Relaxed surfaces of Zr5MoN6 (C2/m)

Miller indices refer to the conventional cell with roughly a = 5.6 Å, b = 9.7 Å, c = 5.6 Å, beta = 109.5°. A slab's termination, or an adsorbate's site, needn't be the most stable one. Unless it was free, the lattice is the bulk crystal's, which may come from another functional.

A (111) slab (4 Mo, 24 N and 20 Zr atoms), relaxed in r2SCAN:
48
Lattice="5.5765 0 0 -1.8814 8.2758 0 0 0 26.2255" pbc="T T F"
N 4.717 0.389 7.587
Zr 0.194 2.29 7.634
N 1.032 4.423 7.589
Zr 1.997 6.714 7.606
N 3.653 5.79 8.468
N 1.852 1.668 8.604
Zr 2.743 3.794 8.669
Mo -1.003 7.753 8.78
N 4.732 2.868 9.378
Zr -0.086 5.047 9.374
N 0.986 7.032 9.477
Zr 3.694 0.877 9.553
N 1.82 4.184 10.549
N 5.526 0.079 10.644
Zr 0.913 2.099 10.638
Zr 2.824 6.238 10.576
Mo 3.762 3.282 11.484
Zr -0.027 7.464 11.516
N 2.746 1.248 11.599
N -0.936 5.399 11.59
Zr 4.596 0.472 12.603
Zr 0.899 4.596 12.574
N 1.831 6.656 12.643
N 0.006 2.52 12.666
Zr 1.912 1.67 13.622
N 2.795 3.761 13.582
N -0.956 7.897 13.56
Zr 3.727 5.821 13.652
N 3.762 0.894 14.626
N -0.014 5.018 14.636
Zr 4.653 2.953 14.709
Mo 0.865 7.135 14.742
Zr 0.018 0.043 15.588
N 0.982 2.063 15.582
Zr 1.803 4.179 15.65
N 2.806 6.233 15.677
Zr 2.814 1.265 16.673
N 3.641 3.386 16.749
N -0.105 7.55 16.847
Zr -0.864 5.37 16.851
Mo 0.053 2.664 17.446
N 4.656 0.474 17.621
Zr 1.884 6.624 17.557
N 0.974 4.628 17.758
N 1.791 1.752 18.638
Zr 2.629 3.703 18.619
N 3.594 5.994 18.637
Zr -1.144 8.127 18.591

A (132) slab (6 Mo, 36 N and 30 Zr atoms), relaxed in r2SCAN with the first 30 atoms held:
72
Lattice="8.4869 0 0 -1.7932 9.4807 0 0 0 25.0785" pbc="T T F"
N 2.423 5.396 10.53
N 2.999 2.249 10.583
N 1.787 8.516 10.566
Mo 4.817 0.941 11.002
Zr 4.215 4.095 11.007
Zr 3.627 7.266 10.998
N 6.054 2.846 11.439
N 4.842 9.113 11.422
N 5.419 5.966 11.475
Zr 7.288 4.731 11.838
Zr 7.804 1.482 11.916
Zr 6.649 7.847 11.877
N 1.187 0.247 12.279
N 0.551 3.367 12.315
N -0.03 6.58 12.332
Zr 2.391 2.118 12.747
Mo 1.788 5.272 12.751
Zr 1.185 8.427 12.756
N 4.182 0.817 13.223
N 3.606 3.964 13.171
N 3.025 7.178 13.187
Zr 5.413 2.698 13.626
Zr 4.259 9.063 13.587
Zr 4.775 5.814 13.665
N 6.644 4.579 14.028
N 7.22 1.432 14.081
N 6.009 7.699 14.064
Mo 0.552 0.124 14.5
Zr -0.051 3.279 14.505
Zr -0.639 6.449 14.495
Zr -0.58 8.143 7.624
Zr 0.068 4.881 7.657
N 1.874 3.711 7.83
N 2.458 0.417 7.878
N 1.157 6.801 7.927
Mo 0.757 1.787 7.976
Zr 3.505 2.322 8.465
Zr 3.068 5.502 8.454
Zr 2.371 8.666 8.499
N 5.402 1.048 8.739
N 4.164 7.403 8.74
N 4.781 4.17 8.787
Zr 6.514 2.896 9.219
Zr 5.341 9.208 9.239
Mo 5.932 6.134 9.337
N -0.705 4.783 9.687
N -1.231 7.961 9.682
N -0.139 1.613 9.8
Zr 1.738 0.383 10.085
Zr 1.132 3.487 10.091
Zr 0.531 6.613 10.145
N 1.815 2.033 14.986
N 1.167 5.142 15.037
N 0.631 8.319 14.973
Zr 3.652 0.731 15.545
Zr 3.112 3.903 15.645
Zr 2.453 7.011 15.562
N 4.858 2.552 15.819
N 4.229 5.802 15.848
N 3.666 8.915 15.784
Mo 5.988 4.49 15.99
Zr 6.693 1.326 16.159
Zr 5.492 7.62 16.157
N 7.78 3.142 16.673
N 7.169 6.337 16.67
N 6.524 9.468 16.812
Zr -0.036 8.214 17.04
Zr 1.17 1.868 17.055
Zr 0.535 5.032 17.089
N 2.707 0.536 17.348
N 2.097 3.692 17.411
N 1.486 6.855 17.381
